Relaxed crystal structures

Bi4In16OTe12 (Pm), no spin, relaxed in r2SCAN+rVV10:
{"group": "Pm", "cell": {"a": 8.747, "b": 8.845, "c": 12.459, "beta": 92.26}, "sites": [["Bi", "1a", 0, 0, 0], ["Bi", "1a", 0.4958, 0, 0.5076], ["Bi", "1b", 0.5006, 0.5, 0.9902], ["Bi", "1b", 0.9936, 0.5, 0.4939], ["In", "1a", 0.4075, 0, 0.2704], ["In", "1a", 0.4799, 0, 0.7592], ["In", "1a", 0.9788, 0, 0.7543], ["In", "1a", 0.9875, 0, 0.24], ["In", "1b", 0.4793, 0.5, 0.7388], ["In", "1b", 0.5109, 0.5, 0.2399], ["In", "1b", 0.9746, 0.5, 0.246], ["In", "1b", 0.9826, 0.5, 0.7466], ["In", "2c", 0.2057, 0.2028, 0.4667], ["In", "2c", 0.2436, 0.2577, 0.9829], ["In", "2c", 0.7247, 0.2717, 0.4985], ["In", "2c", 0.7404, 0.2433, 0.9972], ["O", "1a", 0.1705, 0, 0.3525], ["Te", "1a", 0.4848, 0, 0.0004], ["Te", "1a", 0.9418, 0, 0.5268], ["Te", "1b", 0.474, 0.5, 0.4907], ["Te", "1b", 0.9883, 0.5, 0.9951], ["Te", "2c", 0.2333, 0.2499, 0.7424], ["Te", "2c", 0.2548, 0.2863, 0.2259], ["Te", "2c", 0.731, 0.2518, 0.7496], ["Te", "2c", 0.753, 0.2429, 0.2494]]}
